Relaxed structures from a DFT study of a Si dangling bond (backed by three Si, a model of the Pb1 centre) near the interface of SiO2 on Si(001) under 1.5% biaxial compression

They can include metastable forms and reference structures, such as a clean host or a free molecule. Learned potentials proposed many of the starting structures, and made any amorphous part.

A periodic cell (H5O69Si133, net moment 1 μB), relaxed in HSE06:
207
Lattice="10.7253 0 0 0 10.7253 0 0.5164 0.1638 30.357" pbc="T T T"
O 2.783 8.054 0.167
O 8.185 2.665 0.258
Si 4.365 4.031 0.625
Si 1.636 6.971 0.622
Si 3.894 9.17 0.64
Si 1.277 1.28 0.73
Si 7.145 1.513 0.799
Si 9.301 3.723 0.835
Si 7.341 7.252 0.81
Si 9.011 8.956 0.794
Si 2.79 5.305 1.864
Si 2.799 0.033 1.99
Si 8.212 5.43 2.013
Si 0.105 8.072 2.008
Si 5.496 8.08 1.989
Si 5.596 2.716 2.087
Si 0.039 2.571 2.205
Si 8.184 10.673 2.154
Si 4.156 6.644 3.301
Si 4.165 1.36 3.375
Si 1.475 4.017 3.359
Si 6.888 4.092 3.442
Si 9.578 6.686 3.43
Si 1.449 9.423 3.385
Si 6.736 9.413 3.466
Si 9.489 1.246 3.576
Si 2.815 2.693 4.749
Si 2.816 8.022 4.685
Si 5.447 0.039 4.827
Si 8.168 2.695 4.823
Si 0.172 5.345 4.792
Si 5.479 5.381 4.774
Si 8.159 8.039 4.75
Si 0.156 10.678 4.872
Si 4.149 4.03 6.143
Si 1.504 6.713 6.133
Si 4.11 9.366 6.131
Si 1.485 1.354 6.165
Si 6.811 1.37 6.184
Si 9.541 4.013 6.168
Si 6.827 6.715 6.152
Si 9.489 9.349 6.178
Si 0.137 2.675 7.548
Si 5.478 2.706 7.538
Si 2.824 5.377 7.525
Si 8.175 5.356 7.509
Si 0.132 8.02 7.515
Si 5.476 8.06 7.516
Si 2.797 10.714 7.522
Si 8.165 10.734 7.53
Si 9.502 1.341 8.923
Si 4.133 1.351 8.877
Si 1.484 4.025 8.895
Si 6.84 4.03 8.906
Si 4.156 6.717 8.917
Si 9.525 6.68 8.884
Si 1.446 9.38 8.895
Si 6.807 9.407 8.897
Si 8.163 8.03 10.213
Si 2.822 2.688 10.268
Si 8.158 2.687 10.302
Si 10.863 5.346 10.262
Si 5.508 5.371 10.278
Si 2.794 8.06 10.281
Si 10.847 10.717 10.281
Si 5.463 10.768 10.256
Si 1.485 1.342 11.633
Si 1.475 6.675 11.645
Si 6.86 6.712 11.638
Si 4.124 9.448 11.633
Si 9.47 9.358 11.602
Si 6.759 1.378 11.672
Si 4.17 4.026 11.651
Si 9.532 4.026 11.657
Si 5.497 8.098 12.929
Si 8.077 10.671 12.939
Si 10.883 2.671 12.999
Si 2.859 5.367 13.029
Si 8.197 5.372 13.032
Si 10.787 7.986 12.957
Si 5.454 2.732 13.118
Si 2.807 10.772 13.065
Si 9.44 1.289 14.213
Si 4.228 6.787 14.338
Si 1.41 9.318 14.267
Si 1.528 3.989 14.387
Si 6.773 9.37 14.4
Si 4.113 1.387 14.533
Si 6.851 4.104 14.457
Si 9.504 6.705 14.451
Si 2.788 8.069 15.647
Si 10.719 10.607 15.556
Si 8.216 2.643 15.667
Si 10.924 5.35 15.726
Si 5.699 5.68 15.793
Si 8.123 8.053 15.8
Si 5.481 10.727 15.821
Si 2.968 2.918 15.942
O 0.998 0.932 16.305
Si 9.876 3.673 16.898
Si 4.18 4.548 17.02
Si 1.784 6.487 17.026
Si 7.132 1.125 17.079
Si 3.933 9.487 17.071
Si 9.268 9.591 17.066
Si 0.729 2.055 17.447
O 2.248 2.637 17.447
Si 6.821 6.998 17.455
O 2.996 5.542 17.57
O 8.216 10.735 17.59
H 3.01 10.428 17.763
O 4.989 3.99 18.314
O 6.608 1.913 18.403
O 1.121 7.149 18.35
O 9.827 8.839 18.408
Si 5.284 8.397 18.595
O 10.931 1.263 18.751
Si 6.242 3.332 19.071
O 7.553 4.3 19.08
O 9.498 6.269 19.12
Si 10.502 7.548 19.123
Si 7.927 5.874 19.311
O 5.886 9.673 19.459
O 4.666 7.386 19.74
Si 10.699 1.251 20.342
O 5.763 3.101 20.579
O 10.921 7.977 20.62
O 9.129 1.193 20.766
O 4.528 0.807 20.932
O 0.617 2.603 20.901
O 7.645 6.186 20.895
Si 5.518 10.261 20.928
O 0.671 10.623 20.9
O 3.189 3.009 21.251
Si 4.476 7.536 21.346
Si 4.631 2.341 21.437
Si 10.765 9.283 21.553
O 6.872 10.753 21.631
O 2.968 7.125 21.728
O 4.784 9.074 21.748
Si 1.711 3.299 21.844
O 1.454 4.908 21.78
O 9.174 9.507 21.769
Si 8.437 0.216 21.865
O 5.471 6.587 22.181
Si 6.963 6.01 22.36
Si 2.268 6 22.643
O 6.92 4.466 22.848
O 5.138 2.472 22.97
O 0.765 9.069 22.963
O 8.655 0.811 23.342
O 1.489 2.671 23.311
O 3.414 5.166 23.417
O 7.696 6.849 23.54
Si 6.136 3.428 23.817
O 1.351 6.672 23.779
H 1.924 3.053 24.077
Si 0.675 8.068 24.217
O 9.884 7.758 24.596
O 7.147 2.499 24.651
Si 7.985 1.129 24.767
O 5.294 4.268 24.914
Si 3.869 5.007 24.947
Si 8.469 7.11 24.937
O 7.025 10.624 25.223
O 1.402 8.745 25.464
O 2.72 4.073 25.612
O 8.643 5.71 25.746
O 3.983 6.439 25.658
O 9.188 1.349 25.816
O 7.74 8.171 25.918
O 5.257 8.735 26.078
Si 6.734 9.392 26.233
H 2.87 10.566 26.39
O 0.738 2.603 26.485
Si 4.401 7.537 26.765
Si 2.095 9.382 26.769
Si 2.016 3.472 26.934
Si 9.967 2.172 26.953
Si 8.838 5.132 27.245
O 9.166 3.546 27.259
O 3.078 8.229 27.377
O 3.077 2.516 27.678
O 5.211 4.087 27.737
O 6.866 9.977 27.745
O 1.635 4.692 27.912
O 5.248 6.756 27.905
O 0.972 9.803 27.85
O 10.055 5.947 27.962
O 5.353 1.395 28.054
O 7.485 5.365 28.082
O 10.107 1.181 28.227
Si 4.526 2.745 28.343
Si 5.92 5.382 28.426
Si 6.098 0.178 28.826
Si 0.574 5.439 28.869
Si 10.807 10.614 28.918
O 1.351 6.621 29.638
O 9.733 9.597 29.577
O 5.029 9.999 29.635
H 7.584 7.175 29.734
O 7.13 0.855 29.855
O 4.39 3.026 29.931
O 10.718 4.379 29.93
O 5.71 5.264 30.035
O 0.968 0.363 30.177
H 2.331 2.434 30.156

A periodic cell (H5O69Si133, charge -1), relaxed in HSE06:
207
Lattice="10.7253 0 0 0 10.7253 0 0.5164 0.1638 30.357" pbc="T T T"
O 2.8 8.053 0.16
O 8.205 2.662 0.255
Si 4.384 4.035 0.62
Si 1.654 6.97 0.622
Si 3.912 9.168 0.639
Si 1.293 1.284 0.731
Si 7.162 1.512 0.797
Si 9.319 3.721 0.84
Si 7.361 7.25 0.807
Si 9.031 8.955 0.791
Si 2.808 5.304 1.862
Si 2.814 0.03 1.988
Si 8.23 5.428 2.014
Si 0.124 8.07 2.008
Si 5.515 8.078 1.986
Si 5.614 2.717 2.083
Si 8.201 10.671 2.15
Si 0.056 2.57 2.209
Si 4.177 6.641 3.3
Si 4.183 1.358 3.372
Si 1.496 4.015 3.359
Si 6.907 4.088 3.444
Si 9.598 6.683 3.431
Si 1.469 9.42 3.387
Si 6.756 9.41 3.465
Si 9.507 1.241 3.576
Si 2.837 8.018 4.686
Si 5.467 0.036 4.825
Si 2.835 2.689 4.75
Si 8.188 2.69 4.824
Si 0.194 5.342 4.793
Si 5.498 5.377 4.776
Si 8.179 8.036 4.752
Si 0.174 10.674 4.874
Si 4.169 4.025 6.145
Si 1.526 6.709 6.135
Si 4.133 9.362 6.131
Si 1.505 1.351 6.166
Si 6.831 1.365 6.185
Si 9.565 4.006 6.168
Si 6.849 6.711 6.154
Si 9.51 9.345 6.181
Si 5.499 2.7 7.539
Si 8.2 5.349 7.507
Si 2.845 5.372 7.529
Si 0.153 8.014 7.516
Si 5.499 8.055 7.52
Si 2.817 10.71 7.522
Si 8.186 10.73 7.533
Si 0.159 2.67 7.555
Si 4.154 1.343 8.877
Si 9.524 1.335 8.93
Si 1.508 4.021 8.904
Si 6.866 4.024 8.903
Si 4.18 6.711 8.921
Si 9.548 6.672 8.884
Si 1.47 9.374 8.896
Si 6.83 9.401 8.902
Si 8.188 8.02 10.217
Si 2.851 2.684 10.273
Si 8.178 2.683 10.307
Si 10.884 5.344 10.27
Si 5.539 5.364 10.277
Si 2.817 8.055 10.284
Si 10.869 10.706 10.284
Si 5.483 10.762 10.26
Si 1.507 1.336 11.629
Si 6.885 6.705 11.646
Si 9.495 9.342 11.607
Si 4.147 9.44 11.642
Si 6.776 1.371 11.676
Si 4.211 4.019 11.652
Si 9.551 4.023 11.664
Si 1.5 6.673 11.653
Si 5.521 8.089 12.942
Si 8.098 10.66 12.931
Si 10.905 2.66 12.993
Si 2.892 5.356 13.018
Si 8.219 5.37 13.049
Si 10.809 7.974 12.977
Si 5.49 2.73 13.137
Si 2.829 10.77 13.066
Si 9.436 1.296 14.198
Si 4.252 6.771 14.345
Si 1.431 9.325 14.274
Si 1.549 3.996 14.36
Si 6.802 9.366 14.406
Si 4.128 1.387 14.54
Si 6.908 4.075 14.489
Si 9.552 6.671 14.48
Si 10.732 10.635 15.541
Si 2.795 8.051 15.643
Si 8.352 2.69 15.71
Si 10.908 5.233 15.746
Si 5.726 5.656 15.804
Si 8.161 8.047 15.807
Si 5.516 10.74 15.82
Si 2.953 2.918 15.935
O 0.968 1.012 16.26
Si 4.173 4.541 17.016
Si 1.754 6.454 16.989
Si 3.951 9.485 17.047
Si 7.178 1.175 17.052
Si 9.289 9.616 17.064
Si 9.763 3.816 17.188
Si 0.646 2.151 17.4
O 2.204 2.683 17.421
Si 6.844 6.995 17.457
O 3.004 5.559 17.551
O 8.219 10.744 17.585
H 3.024 10.43 17.73
O 4.949 3.982 18.332
O 1.103 7.136 18.318
O 6.625 1.948 18.383
O 9.852 8.877 18.414
Si 5.288 8.391 18.581
O 10.95 1.251 18.705
Si 6.204 3.331 19.091
Si 10.519 7.579 19.122
O 7.457 4.343 19.226
O 9.486 6.34 19.208
Si 7.926 5.895 19.34
O 5.872 9.664 19.469
O 4.663 7.378 19.73
Si 10.68 1.267 20.28
O 5.696 3.029 20.581
O 10.99 8.027 20.605
O 9.109 1.178 20.714
O 0.554 2.629 20.874
O 7.641 6.256 20.928
Si 5.515 10.227 20.945
O 0.675 10.674 20.906
O 4.488 0.743 20.997
O 3.133 2.946 21.291
Si 4.473 7.505 21.333
Si 4.582 2.29 21.459
Si 10.793 9.32 21.539
O 6.872 10.735 21.635
O 1.441 4.911 21.747
O 2.956 7.123 21.717
Si 8.441 0.216 21.834
Si 1.649 3.295 21.828
O 4.82 9.023 21.774
O 9.197 9.515 21.766
O 5.426 6.519 22.176
Si 6.939 5.998 22.358
Si 2.247 5.996 22.617
O 6.924 4.442 22.825
O 5.109 2.458 22.988
O 0.783 9.099 22.963
O 8.656 0.832 23.31
O 1.379 2.71 23.31
O 3.377 5.154 23.41
O 7.618 6.832 23.579
Si 6.127 3.419 23.798
O 1.326 6.671 23.751
H 1.858 3.07 24.058
Si 0.653 8.067 24.185
O 9.849 7.762 24.52
O 7.135 2.493 24.646
Si 7.995 1.135 24.738
O 5.297 4.283 24.891
Si 3.867 5.011 24.925
Si 8.456 7.108 24.927
O 7.055 10.617 25.212
O 1.347 8.7 25.478
O 2.735 4.077 25.62
O 3.986 6.448 25.633
O 8.674 5.716 25.744
O 9.2 1.364 25.788
O 7.762 8.168 25.939
O 5.277 8.738 26.065
Si 6.754 9.394 26.226
H 2.843 10.549 26.312
O 0.751 2.602 26.484
Si 4.411 7.541 26.74
Si 2.084 9.37 26.74
Si 9.975 2.173 26.936
Si 2.028 3.473 26.933
Si 8.853 5.135 27.241
O 9.18 3.548 27.255
O 3.09 8.239 27.35
O 3.086 2.514 27.681
O 5.223 4.083 27.726
O 6.879 9.982 27.738
O 0.995 9.812 27.847
O 1.645 4.69 27.913
O 5.251 6.753 27.883
O 10.065 5.946 27.971
O 5.362 1.393 28.05
O 7.493 5.367 28.068
O 10.107 1.173 28.205
Si 4.538 2.745 28.339
Si 5.928 5.383 28.411
Si 6.112 0.179 28.822
Si 0.587 5.437 28.873
Si 10.82 10.619 28.908
O 1.368 6.621 29.637
O 9.754 9.595 29.572
O 5.047 9.998 29.633
H 7.606 7.17 29.732
O 7.145 0.86 29.847
O 4.411 3.028 29.926
O 10.737 4.377 29.934
O 5.719 5.269 30.02
O 0.977 0.385 30.162
H 2.356 2.442 30.166

A periodic cell (H11O138Si266, charge +1), relaxed in HSE06:
415
Lattice="10.7253 10.7253 0 -10.7253 10.7253 0 0.5164 0.1638 30.357" pbc="T T T"
O -7.948 8.057 0.168
O 2.784 8.055 0.166
O -2.532 2.659 0.257
O -2.539 13.387 0.264
Si 1.637 6.972 0.621
Si -6.837 9.172 0.64
Si 3.899 9.168 0.634
Si -6.36 14.76 0.621
Si 4.368 14.752 0.625
Si 1.631 17.698 0.622
Si 1.275 1.278 0.73
Si 1.275 11.999 0.723
Si -1.418 3.72 0.833
Si -3.389 7.246 0.807
Si -1.719 8.954 0.79
Si -3.58 12.237 0.804
Si 7.15 12.233 0.793
Si -1.423 14.448 0.836
Si -3.386 17.971 0.81
Si -1.716 19.681 0.791
Si 2.791 5.308 1.867
Si 2.792 16.032 1.861
Si -2.516 5.424 2.01
Si -5.231 8.079 1.986
Si 0.1 8.073 2.005
Si 5.497 8.077 1.99
Si -7.931 10.757 1.996
Si 2.801 10.756 1.985
Si -2.517 16.15 2.018
Si 0.1 18.799 2.011
Si -5.133 13.439 2.086
Si 5.598 13.431 2.083
Si 0.046 2.575 2.208
Si -2.539 10.67 2.156
Si 8.188 10.671 2.154
Si 0.047 13.298 2.202
Si -6.57 6.644 3.296
Si 4.156 6.645 3.3
Si 1.476 4.019 3.36
Si -3.843 4.088 3.436
Si -1.149 6.682 3.424
Si -9.281 9.422 3.385
Si 1.447 9.423 3.377
Si -6.562 12.084 3.373
Si 4.166 12.081 3.369
Si 1.478 14.742 3.354
Si -3.845 14.814 3.442
Si -1.148 17.407 3.429
Si -3.99 9.412 3.464
Si 6.737 9.413 3.464
Si -1.231 11.973 3.571
Si 9.493 11.973 3.573
Si -7.911 8.02 4.686
Si -2.567 8.034 4.749
Si 2.812 8.022 4.684
Si 2.816 13.414 4.747
Si -2.56 2.694 4.82
Si 0.167 5.344 4.793
Si -5.248 5.38 4.771
Si -5.279 10.762 4.826
Si 5.446 10.763 4.825
Si -7.912 13.415 4.753
Si -2.558 13.416 4.82
Si -5.249 16.106 4.776
Si 0.173 16.066 4.79
Si -2.566 18.762 4.751
Si 0.156 10.674 4.869
Si 0.154 21.401 4.873
Si -3.9 6.711 6.149
Si 1.501 6.71 6.129
Si -6.616 9.363 6.128
Si 4.108 9.366 6.126
Si -6.577 14.753 6.141
Si 4.15 14.753 6.138
Si -3.9 17.439 6.15
Si 1.503 17.433 6.13
Si -1.192 4.013 6.167
Si -1.235 9.345 6.173
Si -9.242 12.075 6.165
Si -3.914 12.091 6.181
Si 1.487 12.074 6.158
Si 6.809 12.094 6.179
Si -1.184 14.734 6.163
Si -1.237 20.073 6.176
Si 0.132 2.673 7.544
Si -2.559 5.354 7.518
Si 2.821 5.374 7.524
Si 0.129 8.014 7.515
Si -5.25 8.055 7.517
Si 5.473 8.06 7.514
Si -7.928 10.709 7.525
Si -2.561 10.727 7.528
Si 2.796 10.712 7.524
Si 8.163 10.733 7.527
Si -5.247 13.426 7.537
Si 0.138 13.392 7.544
Si 5.477 13.43 7.538
Si -2.55 16.078 7.506
Si 2.824 16.097 7.524
Si 0.132 18.74 7.513
Si 1.479 4.021 8.889
Si -1.201 6.676 8.886
Si 4.153 6.717 8.909
Si -3.918 9.399 8.896
Si 1.446 9.373 8.891
Si 6.802 9.409 8.891
Si -6.589 12.07 8.876
Si -1.22 12.058 8.916
Si 4.135 12.074 8.874
Si 9.499 12.068 8.916
Si 1.485 14.742 8.89
Si -3.886 14.753 8.9
Si 6.828 14.752 8.916
Si -1.204 17.404 8.88
Si 4.155 17.436 8.916
Si 1.444 20.098 8.893
Si -2.566 8.022 10.221
Si -2.566 18.758 10.209
Si 0.137 5.338 10.265
Si 2.791 8.055 10.282
Si 0.12 10.706 10.28
Si -5.26 10.759 10.26
Si 5.463 10.77 10.26
Si -7.907 13.407 10.261
Si -2.566 13.403 10.293
Si 2.823 13.409 10.272
Si 8.157 13.411 10.306
Si -5.218 16.096 10.27
Si 0.136 16.064 10.254
Si 5.492 16.091 10.297
Si 2.794 18.778 10.281
Si 0.121 21.444 10.272
Si -3.863 6.697 11.645
Si 1.477 6.664 11.644
Si 6.848 6.721 11.628
Si -1.248 9.345 11.61
Si -6.601 9.436 11.633
Si 4.123 9.444 11.627
Si 9.46 9.373 11.59
Si -9.238 12.058 11.625
Si 1.492 12.05 11.624
Si -6.561 14.751 11.632
Si -1.201 14.75 11.644
Si 1.465 17.391 11.639
Si -1.19 4.016 11.661
Si -3.955 12.096 11.669
Si 6.758 12.107 11.675
Si 4.149 14.742 11.68
Si -5.234 8.08 12.932
Si 5.491 8.103 12.938
Si 8.079 10.682 12.948
Si 0.058 18.721 12.929
Si 0.169 2.66 13
Si -2.526 5.356 13.041
Si 2.865 5.358 13.03
Si 0.061 7.963 12.967
Si -2.649 10.655 12.95
Si 0.15 13.38 12.976
Si -2.54 16.098 13.012
Si -7.919 10.76 13.06
Si 2.807 10.759 13.068
Si -5.279 13.452 13.094
Si 5.458 13.457 13.139
Si 2.827 16.095 13.062
Si -1.244 11.984 14.213
Si 9.448 12.015 14.222
Si 4.22 6.788 14.339
Si 1.424 9.291 14.261
Si 1.406 20.03 14.253
Si 1.552 3.972 14.382
Si -3.95 9.345 14.405
Si 6.763 9.389 14.401
Si 1.489 14.667 14.421
Si -3.91 14.851 14.423
Si -1.261 17.473 14.41
Si 4.227 17.501 14.357
Si -1.211 6.672 14.466
Si -6.601 12.103 14.514
Si 4.115 12.098 14.534
Si 6.866 14.819 14.481
Si 0.013 10.56 15.567
Si 10.73 10.594 15.551
Si -2.577 13.346 15.609
Si 2.801 18.816 15.65
Si 0.22 5.307 15.733
Si 2.784 8.054 15.675
Si 8.241 13.356 15.693
Si 0.19 16.193 15.717
Si -5.022 5.672 15.814
Si 5.699 5.698 15.798
Si -2.609 8.02 15.808
Si 8.115 8.082 15.805
Si -5.241 10.715 15.813
Si 5.483 10.734 15.849
Si 3.01 2.905 15.933
Si 2.98 13.625 15.951
O 1.072 0.884 16.264
O 1.043 11.55 16.376
Si -0.707 14.283 16.508
Si -0.778 3.607 16.94
Si 4.2 4.546 17.026
Si 1.782 6.455 17.042
Si 4.178 15.267 17.028
Si 1.822 17.25 17.048
Si -6.796 9.511 17.088
Si 3.94 9.478 17.086
Si -1.457 9.555 17.057
Si 9.276 9.606 17.079
Si -3.589 11.813 17.083
Si 7.139 11.861 17.107
Si 0.81 1.986 17.424
O 2.328 2.57 17.442
Si 0.78 12.723 17.45
Si -3.925 7.009 17.474
Si 6.836 7.003 17.456
O 2.277 13.328 17.471
O 3.002 5.516 17.585
O -2.487 10.722 17.579
O 8.221 10.741 17.612
O 2.983 16.251 17.576
H 3.025 10.408 17.799
H -7.719 10.458 17.764
H -1.194 4.006 18.292
O -5.691 14.713 18.305
O 4.939 14.674 18.325
O 1.1 7.093 18.367
O -0.868 8.841 18.4
O -4.088 12.63 18.389
O 6.629 12.663 18.428
O 1.14 17.898 18.359
O -0.898 19.558 18.411
Si -5.456 8.41 18.611
Si 5.3 8.399 18.605
O 0.267 1.204 18.728
O 0.101 12.131 18.767
O -3.095 15.003 18.996
Si -0.229 7.543 19.14
Si -4.43 14.059 19.052
Si 6.199 14.059 19.11
O -1.193 16.973 19.081
Si -0.217 18.276 19.13
O -3.27 4.358 19.154
O -1.278 6.306 19.162
Si -2.765 16.582 19.288
Si -2.851 5.919 19.36
O -4.84 9.682 19.469
O 5.888 9.688 19.454
O -6.079 7.398 19.749
O 4.701 7.382 19.748
Si 0.038 1.24 20.325
Si -0.091 12.017 20.37
O 0.209 7.996 20.622
O -4.881 13.849 20.569
O 5.699 13.804 20.602
O 0.182 18.693 20.63
O 0.71 2.598 20.833
O -1.657 11.928 20.782
O 9.196 11.944 20.761
O -3.121 6.252 20.935
Si -5.233 10.28 20.931
Si 5.546 10.264 20.937
O -10.015 10.606 20.9
O 0.629 10.648 20.852
O -6.177 11.583 20.893
O -3.049 16.858 20.873
O 4.509 11.497 20.974
O 0.553 13.347 20.963
O 3.259 3.09 21.209
O 3.134 13.679 21.292
Si 4.523 7.524 21.359
Si -6.293 7.564 21.356
Si -6.045 13.111 21.414
Si 0.029 9.307 21.542
Si 4.588 13.035 21.476
O 6.906 10.811 21.582
Si 0.051 20.009 21.56
O 3.006 7.144 21.733
O -6.026 9.117 21.727
O -3.884 10.722 21.672
O 2.932 17.849 21.725
Si 1.768 3.325 21.798
O 1.473 4.93 21.752
O 4.877 9.05 21.771
O -1.564 9.512 21.759
O 9.187 9.533 21.76
O 1.44 15.63 21.808
Si -2.32 10.933 21.889
Si 8.469 10.977 21.851
Si 1.672 14.02 21.897
O 5.508 6.547 22.171
O -5.289 6.65 22.216
Si -3.807 6.047 22.396
Si -3.719 16.712 22.355
Si 2.275 6.021 22.631
Si 2.256 16.726 22.663
O -3.864 4.491 22.843
O -3.752 15.178 22.867
O 0.76 9.116 22.953
O -5.556 13.215 22.952
O 5.11 13.19 23
O 0.769 19.787 22.969
O 1.55 2.668 23.253
O 8.664 11.56 23.334
O 3.405 5.181 23.418
O -2.083 11.528 23.359
O 1.443 13.409 23.367
O 3.414 15.897 23.425
O -2.975 17.575 23.507
O -3.067 6.863 23.581
O 1.34 6.705 23.741
Si -4.57 14.158 23.827
Si 6.114 14.161 23.825
O 1.351 17.399 23.805
H 1.948 3.058 24.034
H 1.881 13.791 24.132
Si 0.666 8.097 24.197
Si 0.685 18.803 24.238
O -0.853 7.78 24.562
O 7.151 13.241 24.635
O -0.828 18.505 24.632
O -3.585 13.217 24.677
Si -2.746 11.848 24.789
Si 7.984 11.868 24.758
Si 3.869 5.015 24.945
O -5.426 15.008 24.901
O 5.28 14.99 24.934
Si -2.246 17.842 24.931
Si -2.252 7.125 24.954
Si 3.857 15.734 24.96
O -3.704 10.618 25.239
O 7.022 10.635 25.205
O 1.39 8.758 25.453
O 1.43 19.494 25.464
O 2.725 4.072 25.605
O 2.703 14.8 25.615
O -2.056 5.721 25.75
O 3.981 6.446 25.657
O -2.084 16.441 25.74
O 3.97 17.163 25.674
O -1.537 12.068 25.83
O 9.181 12.082 25.814
O 7.718 8.173 25.89
O -2.963 8.178 25.954
O -5.458 8.721 26.084
O 5.245 8.75 26.073
Si 6.725 9.402 26.216
Si -3.988 9.388 26.253
H -7.837 10.582 26.415
H 2.859 10.577 26.382
O 0.739 2.6 26.473
O 0.731 13.329 26.498
Si -6.325 7.535 26.778
Si 4.393 7.549 26.762
Si -8.615 9.396 26.783
Si 2.085 9.393 26.761
Si -0.756 2.175 26.95
Si 2.015 3.472 26.924
Si 2.009 14.199 26.943
Si -0.765 12.901 26.965
Si -1.879 5.137 27.249
Si -1.892 15.863 27.241
O -1.55 3.552 27.261
O -1.569 14.276 27.259
O 3.066 8.239 27.368
O 3.085 18.964 27.392
O 6.868 9.984 27.729
O -7.65 13.243 27.673
O 3.076 13.243 27.678
O -5.521 14.823 27.732
O 5.213 14.81 27.741
O 0.96 9.812 27.842
O -3.866 9.977 27.762
O 1.63 4.691 27.9
O -5.48 6.751 27.918
O 5.24 6.768 27.904
O 1.634 15.419 27.92
O 0.977 20.533 27.855
O -0.67 5.954 27.976
O -0.673 16.676 27.957
O -3.239 5.367 28.075
O -5.37 12.131 28.056
O 5.35 12.12 28.057
O -3.247 16.102 28.074
O -0.625 11.915 28.243
O 10.109 11.909 28.223
Si -6.203 13.479 28.339
Si 4.523 13.47 28.345
Si -4.811 16.118 28.421
Si 5.924 16.103 28.429
Si -4.635 10.912 28.832
Si 6.103 10.902 28.818
Si 0.579 5.437 28.869
Si 0.074 10.614 28.919
Si 10.804 10.616 28.918
Si 0.568 16.17 28.869
O 1.365 6.616 29.635
O -1 9.592 29.573
O 9.729 9.595 29.574
O -5.712 10.014 29.639
O 5.038 9.992 29.63
O 1.346 17.352 29.638
H -3.148 7.169 29.733
H -3.144 17.891 29.737
O 7.135 11.578 29.847
O 0.003 4.377 29.932
O -3.603 11.583 29.863
O -6.343 13.762 29.927
O 4.382 13.752 29.933
O -0.017 15.113 29.93
O -5.017 15.994 30.032
O 5.722 15.979 30.04
H 2.323 13.147 30.138
H 2.334 2.424 30.15
O -9.772 11.088 30.187
O 0.959 11.075 30.185
